Relaxed structures: amorphous SiO2/HfO2 with an oxide layer of 75% Cs and 25% Mo

Each slab has the added oxide between SiO2 below and HfO2 above. Learned potentials melted, quenched and relaxed it. DFT then relaxed only its middle, for up to 12 steps.

A slab (Cs6Hf24Mo2O105Si24), relaxed in r2SCAN:
161
Lattice="10.5 0 0 0 10.5 0 0 0 31" pbc="T T F"
O 2.804 2.815 5.509
O 8.186 3.61 5.49
O 4.209 0.537 5.72
O 5.684 2.677 5.657
O 9.304 6.249 5.747
O 0.268 4.088 5.83
O 7.726 0.898 5.874
O 0.856 7.983 5.932
Si 4.201 2.12 6.082
Si 7.235 2.443 6.165
Si 9.264 4.665 6.164
O 3.549 8.567 6.24
O 8.827 8.846 6.173
O 6.186 9.282 6.153
Si 1.425 3.113 6.401
Si 9.853 7.605 6.483
Si 4.667 9.713 6.541
Si 7.643 9.903 6.566
O 0.707 1.694 6.795
Si 2.077 8.446 6.915
O 1.689 9.894 7.52
O 4.124 2.274 7.688
O 8.797 4.752 7.718
O 7.365 2.613 7.787
O 1.978 3.761 7.786
Si 0.971 0.713 8.077
O 2.145 7.383 8.148
O 10.065 7.369 8.109
O 4.688 10.034 8.129
O 7.71 10.076 8.177
Si 2.926 2.761 8.655
Si 7.881 3.848 8.705
O 10.11 0.345 8.84
O 1.993 1.491 9.085
Si 0.854 7.152 9.113
O 6.807 4.944 9.247
Si 8.726 10.267 9.392
Si 4.554 10.079 9.709
O 0.761 5.662 9.801
O 3.521 3.615 9.906
O 8.657 3.233 9.995
O 8.898 8.86 10.131
O 4.384 1.092 10.304
O 0.856 8.158 10.36
O 3.348 9.235 10.398
O 5.93 9.578 10.385
O 8.021 0.674 10.537
Si 6.779 5.643 10.724
O 5.41 6.423 10.933
O 7.954 6.722 11.019
Si 0.666 5.119 11.347
Si 6.89 10.403 11.404
Si 3.226 3.871 11.485
Si 8.445 8.155 11.511
Si 8.503 3.619 11.591
O 1.602 3.822 11.606
O 7.079 4.387 11.726
O 9.712 4.672 11.839
Si 4.513 1.256 11.928
Si 0.723 7.887 11.96
Si 3.203 9.13 12.028
O 3.668 5.22 12.188
O 6.081 1.008 12.258
O 1.16 6.368 12.268
O 7.474 9.194 12.314
O 3.869 2.649 12.359
Si 4.762 6.426 12.461
O 9.722 8.059 12.491
O 3.962 7.858 12.576
O 1.676 9.022 12.588
O 3.713 0.042 12.662
O 8.582 2.461 12.705
O 5.742 6.279 13.65
Cs 1.124 1.636 13.982
Mo 7.944 2.154 14.543
O 6.252 2.018 14.802
O 8.739 0.681 15.055
Cs 5.872 8.966 15.159
O 8.471 3.449 15.547
Cs 5.517 4.797 16.182
O 1.348 2.838 16.436
O 3.984 2.631 17.326
O 5.286 7.407 17.371
Cs 0.13 9.83 17.51
Mo 2.355 2.858 17.894
Cs 9.655 5.124 17.877
O 2.03 4.566 18.479
O 1.726 1.329 18.636
O 2.522 8.359 18.647
Cs 6.576 1.318 18.878
Hf 4.396 7.739 18.982
O 5.389 9.236 20.003
O 3.164 6.452 20.228
O 3.003 2.915 20.254
O 5.599 3.52 20.299
O 8.225 6.556 20.318
O 0.53 3.151 20.413
O 8.31 3.291 20.38
O 0.574 6.532 20.369
O 5.699 6.582 20.361
O 0.461 9.915 20.354
O 8.171 9.905 20.509
O 2.941 10.166 20.513
Hf 1.876 4.782 20.606
Hf 1.829 8.31 20.569
Hf 1.717 1.283 20.76
Hf 7.03 4.801 20.851
Hf 7.081 8.244 20.865
Hf 4.418 2.974 21.829
Hf 9.663 3.24 21.847
Hf 9.661 6.535 21.904
Hf 9.643 9.848 21.874
Hf 4.375 10.082 21.9
Hf 4.344 6.468 21.959
O 3.223 4.74 22.11
O 3.236 8.213 22.052
O 5.625 1.222 22.241
O 0.061 1.279 22.216
O 3.063 1.363 22.271
O 0.503 4.822 22.319
O 8.462 4.893 22.321
O 8.469 8.173 22.335
O 0.478 8.275 22.337
O 5.75 4.847 22.438
O 5.755 8.334 22.41
O 4.538 3.034 24.035
O 9.789 3.042 24.038
O 4.544 6.54 24.034
O 9.792 6.539 24.039
O 4.542 10.045 24.038
O 9.793 10.039 24.038
O 1.817 3.04 24.234
O 7.067 3.037 24.232
O 1.819 6.538 24.228
O 7.069 6.54 24.235
O 1.819 10.039 24.236
O 7.071 10.04 24.229
Hf 0.705 1.288 24.522
Hf 5.952 1.288 24.522
Hf 0.703 4.789 24.522
Hf 5.956 4.788 24.517
Hf 0.705 8.288 24.522
Hf 5.957 8.29 24.52
Hf 3.29 3.037 25.621
Hf 8.538 3.038 25.622
Hf 3.291 6.537 25.617
Hf 8.542 6.538 25.625
Hf 3.291 10.038 25.623
Hf 8.54 10.039 25.622
O 2.142 1.289 26.049
O 4.584 1.29 25.997
O 7.391 1.288 26.048
O 9.832 1.291 25.993
O 2.144 4.791 26.047
O 4.585 4.788 25.988
O 7.393 4.788 26.046
O 9.835 4.79 25.997
O 2.144 8.286 26.048
O 4.585 8.29 25.989
O 7.394 8.292 26.05
O 9.835 8.289 25.995

A slab (Cs6Hf24Mo2O105Si24), relaxed in r2SCAN:
161
Lattice="10.5 0 0 0 10.5 0 0 0 31" pbc="T T F"
O 7.322 1.73 5.482
O 6.641 9.567 5.561
O 9.236 10.458 5.59
O 7.495 7.1 5.747
O 0.609 8.67 5.707
O 7.77 4.581 5.799
Si 7.697 0.242 6.034
O 1.306 0.767 5.95
O 10.034 6.24 6.013
O 4.83 7.526 6.149
O 2.22 6.694 6.207
Si 0.179 10.134 6.245
Si 6.352 8.117 6.293
O 3.028 2.708 6.42
Si 7.357 3.101 6.388
Si 8.454 5.959 6.39
O 4.219 4.967 6.51
Si 0.727 7.261 6.507
Si 3.73 6.478 6.774
O 5.844 3.1 7.005
Si 1.938 1.7 7.122
Si 4.263 3.494 7.176
O 8.655 2.882 7.317
O 7.672 0.173 7.668
O 0.671 2.4 7.923
O 6.643 8.289 7.876
O 0.143 10.117 7.875
O 8.443 6.073 8.023
O 0.541 7.594 8.108
O 2.887 0.908 8.209
O 3.634 6.554 8.371
Si 9.725 2.888 8.504
Si 7.491 9.409 8.677
O 3.903 3.24 8.769
Si 0.024 8.908 8.956
O 10.012 4.357 9.139
O 8.9 8.795 9.174
Si 8.49 5.061 9.303
Si 3.427 1.828 9.402
O 7.769 3.51 9.587
O 9.879 1.959 9.896
O 4.756 1.22 10.013
Si 3.447 6.678 10.016
O 6.635 9.811 9.968
O 7.353 5.882 10.132
O 2.223 1.956 10.436
O 0.718 9.246 10.351
O 2.06 5.874 10.51
O 3.484 8.211 10.534
Si 5.813 0.359 10.841
O 4.774 6.043 10.759
Si 0.659 2.13 10.916
Si 7.287 3.014 11.095
Si 6.204 5.521 11.228
O 6.911 1.468 11.377
O 5.948 3.904 11.377
O 9.789 5.707 11.384
Si 0.927 5.26 11.538
O 0.809 3.624 11.55
Si 0.773 9.775 11.943
O 4.961 10.072 11.944
O 0.485 0.945 11.995
Si 3.755 8.866 12.056
O 8.39 3.578 12.154
O 2.382 9.726 12.337
Si 8.684 5.165 12.524
O 7.174 5.879 12.548
O 1.323 5.707 13.036
O 10.29 9.116 12.955
O 4.244 7.868 13.147
Cs 3.474 2.256 13.236
Cs 7.305 8.54 13.716
O 9.364 5.272 13.961
Si 0.488 5.331 14.412
Cs 10.218 0.536 15.144
O 0.939 3.975 15.055
O 0.537 6.702 15.335
O 4.797 0.439 15.466
Cs 3.257 8.207 15.828
O 7.53 0.44 15.968
O 8.511 7.18 16.422
Cs 8.133 3.805 16.708
Mo 5.976 0.405 16.765
Cs 2.839 2.875 16.987
Mo 10.122 7.17 16.973
O 0.271 8.824 17.345
O 5.683 9.253 17.434
O 5.712 2.055 17.501
O 0.05 5.503 17.571
O 9.564 7.332 19.12
O 6.846 0.345 19.279
O 1.587 0.386 19.314
O 4.353 0.351 19.271
O 9.605 0.393 19.292
O 9.584 3.685 19.339
O 4.336 3.895 19.286
O 4.325 7.255 19.256
O 1.568 3.745 19.387
O 6.827 3.908 19.366
O 1.534 7.277 19.37
O 6.807 7.253 19.367
Hf 5.535 2.102 19.641
Hf 5.526 9.029 19.574
Hf 0.305 9.122 19.561
Hf 0.303 5.492 19.659
Hf 0.248 2.035 19.849
Hf 5.511 5.589 19.792
Hf 2.97 0.313 20.817
Hf 8.178 0.301 20.809
Hf 2.927 7.325 20.824
Hf 8.191 7.329 20.809
Hf 2.962 3.833 20.873
Hf 8.186 3.806 20.862
O 9.315 5.584 21.019
O 9.338 9.048 20.986
O 4.075 9.056 21.025
O 4.072 2.09 21.075
O 9.315 2.034 21.24
O 4.085 5.586 21.19
O 1.554 9.094 21.247
O 6.809 9.078 21.244
O 6.807 2.074 21.265
O 1.567 5.535 21.3
O 6.814 5.568 21.345
O 1.573 2.051 21.358
O 2.709 0.315 22.985
O 7.958 0.315 22.975
O 2.707 3.813 22.982
O 7.956 3.818 22.975
O 2.709 7.319 22.981
O 7.957 7.315 22.973
O 0.183 0.316 23.175
O 5.43 0.319 23.168
O 0.181 3.817 23.174
O 5.426 3.816 23.167
O 0.179 7.319 23.169
O 5.431 7.317 23.174
Hf 1.298 2.067 23.466
Hf 6.546 2.068 23.454
Hf 1.294 5.569 23.46
Hf 6.544 5.566 23.456
Hf 1.299 9.066 23.465
Hf 6.547 9.068 23.454
Hf 3.965 0.316 24.566
Hf 9.21 0.315 24.561
Hf 3.96 3.815 24.564
Hf 9.207 3.816 24.561
Hf 3.96 7.316 24.565
Hf 9.207 7.316 24.56
O 2.666 2.068 24.942
O 7.914 2.069 24.928
O 2.662 5.571 24.933
O 7.91 5.567 24.932
O 2.668 9.065 24.94
O 7.915 9.067 24.929
O 5.11 2.067 24.983
O 10.355 2.066 24.987
O 5.105 5.562 24.985
O 10.353 5.569 24.984
O 5.111 9.069 24.984
O 10.356 9.064 24.988

A slab (Cs6Hf24Mo2O105Si24), relaxed in r2SCAN:
161
Lattice="10.5 0 0 0 10.5 0 0 0 31" pbc="T T F"
O 2.17 0.05 5.508
O 4.675 0.869 5.533
O 9.89 1.242 5.467
O 7.197 1.579 5.71
O 4.207 8.718 5.87
O 5.341 3.475 5.988
Si 3.661 10.243 6.138
Si 0.76 0.581 6.16
O 4.379 6.017 6.247
Si 5.706 1.906 6.253
O 2.787 3.875 6.35
Si 8.631 1.666 6.46
Si 4.265 4.461 6.702
Si 4.683 7.5 6.86
O 0.191 9.733 6.867
O 8.65 3.185 7.05
O 0.354 4.46 7.018
O 1.183 1.843 7.086
O 6.298 7.531 7.121
Si 1.56 3.396 7.297
O 8.454 5.859 7.424
O 8.646 0.603 7.703
Si 9.352 4.511 7.653
O 3.704 10.429 7.763
O 5.608 1.663 7.87
Si 7.62 7.162 8.009
O 8.622 8.437 8.006
Si 9.533 9.768 8.01
O 3.813 7.754 8.216
O 4.452 4.374 8.326
Si 4.726 0.668 8.793
O 2.054 3.38 8.842
O 9.582 4.357 9.249
Si 3.238 4.311 9.433
O 2.557 5.769 9.433
O 10.237 9.975 9.435
O 7.094 6.81 9.506
O 5.66 10.078 9.519
Si 3.303 7.183 9.623
O 3.861 1.431 9.909
Cs 6.924 3.239 10.132
O 2.208 8.114 10.336
O 10.458 6.646 10.383
O 4.603 6.913 10.515
Si 10.085 5.081 10.669
O 3.967 3.938 10.801
Si 6.166 7.038 10.835
O 1.646 0.452 11.02
Si 0.142 10.328 10.964
Si 5.761 9.934 11.152
Si 3.178 0.843 11.289
Si 0.973 7.569 11.281
O 0.83 4.411 11.481
O 6.388 8.499 11.474
O 6.838 0.537 11.584
O 9.529 0.852 11.557
O 8.825 5.019 11.669
O 4.239 10.162 11.719
O 0.234 8.92 11.773
O 6.499 5.93 11.929
O 3.2 2.006 12.397
Si 3.918 3.473 12.371
Si 8.187 0.663 12.526
O 1.539 6.694 12.515
Si 7.857 5.67 12.822
O 5.434 3.292 12.874
Si 1.398 5.068 12.939
O 2.961 4.52 13.12
O 7.859 2.078 13.249
O 8.397 7.058 13.414
O 8.523 9.866 13.353
O 7.492 4.53 13.889
Si 6.709 3.071 13.962
O 0.567 4.877 14.243
O 6.313 9.463 14.608
Mo 7.736 8.5 14.658
O 6.255 2.639 15.377
Cs 10.243 1.236 15.482
O 6.932 7.089 15.627
O 8.891 8.991 15.834
Cs 1.17 7.375 15.887
O 4.171 7.18 16.334
Cs 4.29 0.328 16.521
Cs 3.7 3.979 16.476
Cs 8.884 4.654 16.618
Mo 5.692 7.157 17.15
O 1.669 1.946 17.306
O 6.218 5.463 17.499
O 6.228 8.851 17.491
O 5.154 7.133 19.065
O 2.607 10.469 19.143
O 0.102 0.136 19.227
O 7.81 0.298 19.221
Hf 1.401 1.935 19.176
O 7.796 3.623 19.205
O 0.062 3.797 19.198
O 2.569 3.907 19.179
O 0.006 7.18 19.226
O 2.487 7.198 19.205
O 5.328 0.3 19.296
O 5.301 3.609 19.327
O 7.649 7.184 19.255
Hf 6.608 5.337 19.604
Hf 6.667 9.085 19.557
Hf 6.613 1.957 19.741
Hf 1.349 5.47 19.711
Hf 1.357 8.937 19.697
Hf 3.907 0.187 20.735
Hf 9.26 0.256 20.745
Hf 9.132 7.195 20.737
O 2.83 1.932 20.752
Hf 3.885 3.691 20.754
Hf 9.253 3.651 20.75
Hf 3.915 7.199 20.766
O 8.094 5.404 20.989
O 8.115 8.99 20.969
O 8.044 1.958 21.127
O 2.793 5.492 21.128
O 2.795 8.91 21.121
O 5.344 8.893 21.135
O 0.067 1.962 21.157
O 5.325 5.505 21.183
O 0.085 8.944 21.244
O 5.304 1.94 21.286
O 0.074 5.447 21.255
O 4.169 0.203 22.896
O 9.42 0.2 22.89
O 4.178 3.696 22.895
O 9.429 3.69 22.891
O 4.171 7.205 22.899
O 9.423 7.2 22.892
O 1.447 0.201 23.09
O 6.697 0.199 23.091
O 1.457 3.697 23.083
O 6.706 3.698 23.083
O 1.449 7.199 23.09
O 6.698 7.2 23.093
Hf 0.335 1.949 23.375
Hf 5.585 1.95 23.378
Hf 0.34 5.445 23.374
Hf 5.589 5.447 23.38
Hf 0.334 8.95 23.376
Hf 5.582 8.951 23.384
Hf 2.918 0.201 24.48
Hf 8.17 0.198 24.476
Hf 2.922 3.697 24.477
Hf 8.174 3.695 24.474
Hf 2.92 7.2 24.481
Hf 8.173 7.197 24.477
O 9.463 1.944 24.849
O 4.217 5.448 24.848
O 9.468 5.444 24.842
O 9.464 8.95 24.847
O 1.771 1.953 24.905
O 4.213 1.95 24.853
O 7.023 1.951 24.904
O 1.776 5.447 24.904
O 7.029 5.446 24.904
O 7.024 8.949 24.907
O 1.771 8.95 24.903
O 4.212 8.955 24.856

A slab (Cs6Hf24Mo2O105Si24), relaxed in r2SCAN:
161
Lattice="10.5 0 0 0 10.5 0 0 0 31" pbc="T T F"
O 2.688 8.373 5.422
O 8.114 7.74 5.519
O 5.634 8.903 5.462
O 0.233 7.231 5.744
O 8.917 5.226 5.754
O 9.83 2.774 5.967
O 2.514 5.866 6.092
Si 4.132 8.754 6.124
O 1.936 1.716 6.242
O 7.098 3.295 6.171
Si 9.237 6.753 6.182
Si 1.753 7.309 6.27
Si 7.04 8.724 6.266
O 4.581 2.198 6.432
O 4.945 4.82 6.413
Si 8.638 3.799 6.468
O 7.721 10.191 6.485
O 3.812 10.216 6.732
O 10.269 0.332 6.838
Si 0.407 1.832 6.794
Si 5.612 3.394 6.836
Si 3.354 1.25 6.943
Si 3.883 5.871 6.987
O 4.424 7.41 7.012
Si 8.854 0.055 7.598
O 9.16 6.843 7.805
O 6.888 8.104 7.788
O 1.863 7.658 7.889
O 8.757 3.938 8.095
O 0.353 2.418 8.332
O 8.46 1.379 8.448
O 5.71 3.415 8.44
O 3.043 1.366 8.512
O 3.432 5.638 8.542
O 9.001 9.326 8.642
Si 8.254 7.881 8.66
Si 9.342 2.672 8.926
Si 2.546 6.866 9.167
Si 5.569 3.276 9.997
Si 2.904 1.668 10.142
O 1.218 6.607 10.103
O 8.045 7.198 10.092
O 3.537 7.697 10.18
O 4.11 2.792 10.434
O 6.705 2.232 10.509
O 9.178 2.83 10.538
O 5.817 4.803 10.512
O 1.563 2.148 10.761
O 3.425 0.369 11.061
O 0.024 8.931 11.239
Si 8.07 1.916 11.327
O 8.665 0.416 11.443
Si 0.685 7.459 11.393
Si 8.324 7.03 11.674
Si 3.666 7.689 11.808
Si 5.808 5.322 12.031
O 9.906 6.571 11.983
Cs 2.167 4.34 12.211
Si 9.341 9.627 12.219
O 7.253 6.013 12.329
O 4.576 6.392 12.261
O 2.073 7.528 12.33
O 8.127 8.496 12.31
Si 4.165 0.146 12.469
O 5.532 1.057 12.463
O 4.359 8.996 12.47
O 7.691 2.391 12.874
O 5.561 3.947 12.876
Si 6.077 2.426 13.224
O 9.843 9.859 13.684
O 3.563 0.51 13.959
Cs 0.356 1.83 14.011
O 2.92 3.01 14.558
O 5.559 2.144 14.725
Si 3.897 1.862 14.951
Cs 6.994 9.732 15.118
Cs 0.513 7.425 15.186
O 7.161 5.078 15.261
O 5.311 7.046 16.086
O 3.896 1.45 16.534
Mo 6.07 5.54 16.507
O 9.482 1.302 16.868
O 4.904 4.204 16.908
Cs 9.639 4.25 16.99
O 0.584 9.6 16.98
Cs 3.407 8.969 17.581
O 1.301 5.941 17.796
O 8.491 9.276 17.857
Mo 9.909 10.488 17.881
Hf 4.742 2.489 18.031
O 7.118 5.77 17.958
O 6.477 1.66 18.178
O 0.706 0.613 19.214
O 3.758 1.024 19.352
O 3.361 3.622 19.403
Hf 2.038 5.391 19.394
O 0.79 3.575 19.543
O 3.462 6.818 19.492
O 5.972 3.772 19.582
O 8.757 0.412 19.657
O 8.502 3.768 19.74
O 8.736 7.167 19.713
Hf 7.624 8.965 19.754
Hf 1.99 2.039 19.978
Hf 7.247 2.04 20.009
Hf 7.291 5.566 20.024
O 6.19 7.565 20.02
O 6.259 10.364 20.249
O 0.605 5.7 20.881
O 0.524 8.999 21.032
Hf 4.59 0.384 21.149
Hf 9.955 3.773 21.14
Hf 4.489 7.137 21.101
Hf 10.056 0.253 21.222
Hf 4.643 3.829 21.178
Hf 10.006 7.317 21.24
O 5.806 2.085 21.429
O 5.835 5.495 21.413
O 0.649 1.956 21.495
O 3.771 9.044 21.539
O 3.26 2.058 21.646
O 8.512 9.055 21.607
O 8.623 2.027 21.655
O 3.308 5.405 21.657
O 8.627 5.477 21.671
O 4.51 0.261 23.303
O 9.759 0.263 23.302
O 4.505 3.771 23.3
O 9.756 3.763 23.302
O 4.511 7.263 23.3
O 9.76 7.266 23.299
O 1.983 0.265 23.497
O 7.233 0.263 23.494
O 1.98 3.764 23.497
O 7.23 3.764 23.496
O 1.986 7.266 23.492
O 7.235 7.266 23.499
Hf 3.096 2.015 23.787
Hf 8.347 2.014 23.786
Hf 3.099 5.515 23.784
Hf 8.347 5.514 23.785
Hf 3.102 9.015 23.786
Hf 8.352 9.014 23.787
Hf 0.514 0.262 24.886
Hf 5.767 0.262 24.884
Hf 0.51 3.763 24.886
Hf 5.76 3.764 24.884
Hf 0.517 7.264 24.881
Hf 5.764 7.264 24.886
O 1.66 2.013 25.313
O 4.47 2.02 25.255
O 6.91 2.013 25.309
O 9.719 2.015 25.259
O 1.66 5.515 25.307
O 4.467 5.517 25.261
O 6.909 5.513 25.31
O 9.72 5.517 25.256
O 1.667 9.013 25.309
O 4.475 9.014 25.26
O 6.916 9.016 25.311
O 9.726 9.016 25.259

A slab (Cs6Hf24Mo2O105Si24), relaxed in r2SCAN:
161
Lattice="10.5 0 0 0 10.5 0 0 0 31" pbc="T T F"
O 8.064 9.692 5.375
O 6.904 7.275 5.616
O 8.141 2.042 5.816
O 1.685 6.778 5.886
O 9.667 7.594 5.89
O 1.143 9.414 5.88
O 4.306 6.373 6.012
Si 8.178 8.204 6.08
O 1.596 1.596 6.194
O 2.412 4.269 6.254
Si 8.206 0.493 6.369
Si 0.683 7.931 6.414
Si 2.838 5.842 6.539
O 10.346 3.455 6.568
Si 5.647 7.048 6.668
Si 0.858 0.258 6.761
Si 1.409 3.101 6.827
O 9.749 0.4 6.884
Si 8.802 3.103 6.893
O 8.108 4.556 7.067
O 5.395 8.51 7.397
O 6.993 0.261 7.464
O 7.948 8.412 7.7
O 6.148 6.028 7.816
O 0.767 7.976 8.044
O 2.857 6.079 8.133
Si 6.639 9.309 8.133
O 8.52 2.298 8.289
O 1.36 10.481 8.284
O 1.627 2.932 8.414
Si 7.375 5.182 8.385
Si 0.899 9.18 9.135
O 6.852 3.969 9.319
O 8.417 5.822 9.473
Si 7.689 2.657 9.626
Si 3.163 5.709 9.683
O 6.519 9.283 9.727
O 10.001 9.563 9.849
O 3.331 4.11 9.906
Si 2.072 3.078 9.96
O 4.592 6.307 10.216
O 6.761 1.538 10.258
O 2.008 8.872 10.259
O 1.788 6.145 10.457
O 2.448 1.726 10.71
O 0.874 3.779 10.817
O 8.59 3.398 10.899
Si 8.403 5.171 10.985
Si 6.786 9.066 11.318
Si 9.677 9.872 11.404
Si 0.91 5.241 11.515
O 9.308 0.944 11.61
O 6.925 5.442 11.633
Si 5.459 6.29 11.611
O 9.794 5.643 11.673
O 8.36 8.965 11.708
Si 6.154 1.381 11.794
O 5.998 7.787 11.852
Si 2.054 9.113 11.873
O 4.685 1.923 11.993
O 6.17 10.309 12.126
Si 3.094 1.438 12.22
O 3.081 10.287 12.233
O 0.48 9.461 12.29
Si 8.832 2.322 12.365
O 2.591 7.822 12.635
O 7.24 2.136 12.729
O 4.407 5.866 12.756
O 1.706 5.408 12.908
O 9.714 3.004 13.401
Si 2.942 6.429 13.42
O 2.531 2.042 13.524
O 3.065 6.536 14.964
Cs 4.464 3.707 15.136
Cs 10.108 5.071 15.259
Cs 4.848 10.375 15.335
Cs 10.291 0.838 15.505
O 7.423 9.776 16.348
O 7.036 4.05 16.48
Cs 6.252 6.891 16.602
O 1.691 3.36 16.742
O 9.804 7.441 17.181
Cs 2.186 8.106 17.465
O 8.799 1.557 17.864
O 9.134 4.933 18.032
O 6.134 1.61 18.147
Hf 7.535 3.17 18.068
Hf 7.166 10.353 18.119
O 3.478 1.851 18.205
O 5.281 9.179 18.214
Mo 2.478 3.299 18.274
O 3.543 4.765 18.361
Mo 9.452 6.548 18.626
O 7.955 7.205 19.313
O 1.084 3.231 19.475
O 0.869 0.228 19.572
O 0.49 6.691 19.594
O 8.618 10.191 19.618
O 6.141 3.66 19.689
Hf 9.695 1.382 19.778
O 8.71 3.189 19.835
O 5.415 6.863 19.949
Hf 4.991 1.677 19.977
Hf 4.753 8.867 20.117
O 6.172 10.447 20.133
Hf 4.647 5.05 20.279
O 3.573 3.123 20.534
O 2.811 8.301 20.477
O 3.687 0.215 20.6
O 2.944 5.479 21.195
Hf 1.801 10.306 21.21
Hf 7.492 3.436 21.421
Hf 1.789 3.587 21.442
O 8.293 5.269 21.443
Hf 1.515 6.939 21.366
Hf 7.212 6.886 21.386
Hf 7.613 10.161 21.518
O 8.612 1.454 21.577
O 8.425 8.411 21.697
O 0.942 1.708 21.779
O 5.899 1.944 21.776
O 0.581 5.126 21.9
O 5.8 5.089 21.905
O 0.703 8.72 21.904
O 5.837 8.651 21.867
O 1.819 3.428 23.52
O 7.074 3.425 23.528
O 1.823 6.924 23.52
O 7.074 6.918 23.525
O 1.819 10.421 23.519
O 7.068 10.427 23.527
O 4.544 3.424 23.713
O 9.795 3.428 23.724
O 4.547 6.924 23.721
O 9.795 6.928 23.716
O 4.543 10.427 23.722
O 9.788 10.424 23.711
Hf 0.404 1.674 24
Hf 5.659 1.676 24.011
Hf 0.409 5.178 24.005
Hf 5.661 5.173 24.008
Hf 0.408 8.678 24.001
Hf 5.657 8.675 24.008
Hf 3.071 3.423 25.104
Hf 8.322 3.425 25.114
Hf 3.071 6.923 25.107
Hf 8.324 6.924 25.109
Hf 3.068 10.424 25.106
Hf 8.322 10.423 25.108
O 1.772 1.674 25.472
O 4.213 1.679 25.532
O 7.025 1.678 25.487
O 9.467 1.67 25.528
O 1.773 5.179 25.482
O 4.215 5.17 25.527
O 7.025 5.174 25.486
O 9.469 5.179 25.533
O 1.775 8.676 25.477
O 4.216 8.673 25.532
O 7.028 8.674 25.478
O 9.47 8.677 25.529

A slab (Cs6Hf24Mo2O105Si24), relaxed in r2SCAN:
161
Lattice="10.5 0 0 0 10.5 0 0 0 31" pbc="T T F"
O 5.563 3.87 5.415
O 8.309 4.967 5.429
O 2.836 3.386 5.649
O 0.028 6.51 5.688
O 0.514 9.245 5.804
O 0.252 3.848 5.912
O 1.137 1.319 6.106
Si 7.028 4.199 6.116
Si 9.777 5.136 6.151
O 6.629 0.207 6.309
O 9.182 0.542 6.328
O 7.637 2.713 6.325
Si 4.324 3.213 6.291
O 4.456 1.588 6.419
Si 1.472 2.885 6.385
Si 0.607 7.782 6.518
O 4.326 9.26 6.468
Si 0.201 0.11 6.639
Si 7.81 1.194 6.824
O 2.194 7.564 6.837
Si 5.103 0.162 6.861
O 6.644 5.121 7.411
Si 3.623 8.075 7.407
O 4.559 6.758 7.621
O 4.365 4.037 7.713
O 9.522 5.233 7.738
O 10.154 7.907 7.842
O 1.792 2.909 7.977
Si 5.218 5.362 8.18
O 0.399 10.289 8.261
O 7.838 1.337 8.426
O 5.194 0.178 8.468
O 3.38 8.829 8.833
Si 10.381 8.952 9.074
Si 9.395 4.791 9.264
Si 1.554 3.229 9.521
O 8.072 3.881 9.462
Si 4.481 9.767 9.589
Si 7.901 2.276 9.712
O 0.077 3.811 9.681
O 5.403 5.418 9.793
O 2.518 4.436 10.043
O 9.11 9.288 10.042
O 0.854 8.077 10.075
O 9.51 6.08 10.244
O 5.496 8.74 10.309
O 6.511 2.132 10.52
O 9.112 1.738 10.626
O 1.683 2.005 10.568
O 3.916 0.288 10.685
Si 0.125 6.98 11.043
Si 5.333 5.503 11.42
Si 2.407 4.932 11.591
Si 8.887 9.152 11.68
O 1.203 6.021 11.774
Si 5.849 8.504 11.883
O 3.807 5.612 11.95
O 5.962 6.874 12.01
Si 6.381 2.566 12.074
O 6.045 4.184 12.117
O 9.757 7.833 12.128
O 7.351 9.025 12.082
Si 9.229 1.54 12.232
Si 1.675 2.127 12.212
Si 4.14 0.446 12.29
O 2.2 3.643 12.545
O 9.4 10.454 12.466
O 5.204 1.637 12.67
O 0.134 2.156 12.749
O 4.774 9.468 12.711
O 2.663 0.964 12.772
O 7.848 2.278 12.795
Cs 8.538 5.544 13.959
O 6.191 7.575 14.779
O 7.918 9.664 15.182
O 1.141 10.442 15.312
O 3.477 1.459 15.448
Cs 2.234 7.584 15.552
O 9.905 7.917 16.126
Mo 6.934 8.469 16.113
Cs 5.22 5.174 16.218
O 9.346 1.557 16.265
Hf 9.694 10.049 16.444
Mo 2.232 0.802 16.46
Cs 6.399 1.595 16.742
O 8.451 4.509 16.717
O 0.473 5.06 16.728
O 5.577 9.271 16.906
O 1.486 2.317 17.073
Hf 10.023 3.252 17.15
O 7.438 7.038 17.107
Hf 9.46 6.294 17.239
O 3.234 10.141 17.436
O 8.216 9.683 17.77
O 0.581 10.194 17.838
O 4.043 7.055 17.944
Hf 4.282 8.771 18.627
O 9.818 3.356 19.062
O 9.773 6.435 19.122
Cs 2.125 5.039 19.38
O 6.658 1.067 19.575
O 2.088 1.219 19.743
O 6.048 8.863 19.7
O 2.561 8.881 19.795
Hf 8.067 10.085 19.758
Hf 0.748 10.218 19.824
Cs 6.613 5.049 19.856
O 9.577 0.933 20.152
O 9.698 8.87 20.247
Hf 9.602 2.965 20.997
Hf 9.631 6.899 21.064
O 9.226 4.927 21.331
Hf 6.15 1.473 21.428
O 4.391 2.504 21.36
O 4.361 7.346 21.433
Hf 2.551 1.713 21.533
O 7.689 7.351 21.452
O 7.667 2.696 21.595
O 1.097 7.121 21.555
O 1.037 2.981 21.702
Hf 2.634 8.306 21.703
Hf 6.058 8.408 21.653
O 7.382 10.161 21.789
O 1.435 10.201 21.886
O 4.522 10.102 21.978
O 2.7 1.148 23.567
O 6.205 1.145 23.566
O 9.703 1.149 23.567
O 2.709 6.398 23.58
O 6.208 6.397 23.58
O 9.711 6.402 23.587
O 2.704 3.871 23.772
O 6.207 3.87 23.769
O 9.707 3.874 23.775
O 2.709 9.118 23.764
O 6.207 9.116 23.765
O 9.708 9.121 23.773
Hf 0.959 10.236 24.049
Hf 4.458 10.234 24.047
Hf 0.957 4.989 24.068
Hf 4.457 4.986 24.061
Hf 7.957 4.988 24.066
Hf 7.956 10.234 24.051
Hf 2.704 2.396 25.155
Hf 6.205 2.396 25.154
Hf 9.704 2.396 25.156
Hf 6.208 7.65 25.163
Hf 2.71 7.652 25.162
Hf 9.71 7.653 25.169
O 0.952 1.101 25.524
O 4.455 1.103 25.518
O 7.953 1.101 25.523
O 0.965 6.355 25.544
O 4.46 6.355 25.535
O 7.958 6.355 25.541
O 0.955 3.543 25.59
O 4.455 3.544 25.584
O 7.953 3.543 25.588
O 0.962 8.799 25.582
O 4.458 8.8 25.583
O 7.956 8.798 25.584
